Relaxed surfaces of LaSnO (P4/nmm)

Miller indices refer to the conventional cell with roughly a = 4.1 Å, c = 8.4 Å. A slab's termination, or an adsorbate's site, needn't be the most stable one. Unless it was free, the lattice is the bulk crystal's, which may come from another functional.

A (102) slab with C added as an adsorbate (CLa12O12Sn12), relaxed in RPBE with the first 20 atoms held:
37
Lattice="8.3142 0 0 0 11.885 0 0 0 23.0664" pbc="T T F"
O 3.118 11.071 6.668
O 7.275 11.071 6.668
La 3.118 8.834 7.272
La 7.275 8.834 7.272
La 1.039 0.074 7.422
La 5.196 0.074 7.422
Sn 3.118 3.101 7.448
Sn 7.275 3.101 7.448
Sn 1.039 5.224 7.376
Sn 5.196 5.224 7.376
O 1.039 9.61 7.981
O 5.196 9.61 7.981
O 3.118 8.25 9.541
O 7.275 8.25 9.541
Sn 1.039 2.735 9.959
Sn 5.196 2.735 9.959
La 3.118 5.939 10.187
La 7.275 5.939 10.187
La 1.039 9.106 10.379
La 5.196 9.106 10.379
Sn 3.232 0.361 10.6
Sn 7.157 0.362 10.612
O 1.039 6.777 11.051
O 5.197 6.803 11.079
O 3.118 5.345 12.551
O 7.276 5.344 12.551
Sn 1.049 0.105 12.795
C 1.041 9.769 13.118
Sn 5.19 11.603 13.122
La 3.111 3.045 13.15
La 7.282 3.045 13.152
La 5.197 6.147 13.315
La 1.041 6.196 13.301
Sn 3.111 9.27 13.594
Sn 7.284 9.276 13.595
O 1.041 3.905 13.897
O 5.197 3.862 13.897

A (102) slab with C added as an adsorbate (CLa12O12Sn12), relaxed in RPBE with the first 20 atoms held:
37
Lattice="8.3142 0 0 0 11.885 0 0 0 23.0664" pbc="T T F"
O 3.118 11.071 6.668
O 7.275 11.071 6.668
La 3.118 8.834 7.272
La 7.275 8.834 7.272
La 1.039 0.074 7.422
La 5.196 0.074 7.422
Sn 3.118 3.101 7.448
Sn 7.275 3.101 7.448
Sn 1.039 5.224 7.376
Sn 5.196 5.224 7.376
O 1.039 9.61 7.981
O 5.196 9.61 7.981
O 3.118 8.25 9.541
O 7.275 8.25 9.541
Sn 1.039 2.735 9.959
Sn 5.196 2.735 9.959
La 3.118 5.939 10.187
La 7.275 5.939 10.187
La 1.039 9.106 10.379
La 5.196 9.106 10.379
Sn 7.276 0.237 10.576
Sn 3.119 0.298 10.578
O 1.041 6.837 11.045
O 5.194 6.837 11.045
O 3.118 5.21 12.42
O 7.275 5.427 12.58
Sn 1.024 0.18 12.905
Sn 5.214 0.181 12.905
Sn 7.275 9.951 13.09
La 3.118 3.065 13.261
La 7.275 3.222 13.254
La 1.174 6.245 13.347
La 5.062 6.245 13.347
C 3.118 7.841 13.848
Sn 3.118 9.868 13.877
O 1.07 3.951 14.007
O 5.166 3.951 14.008
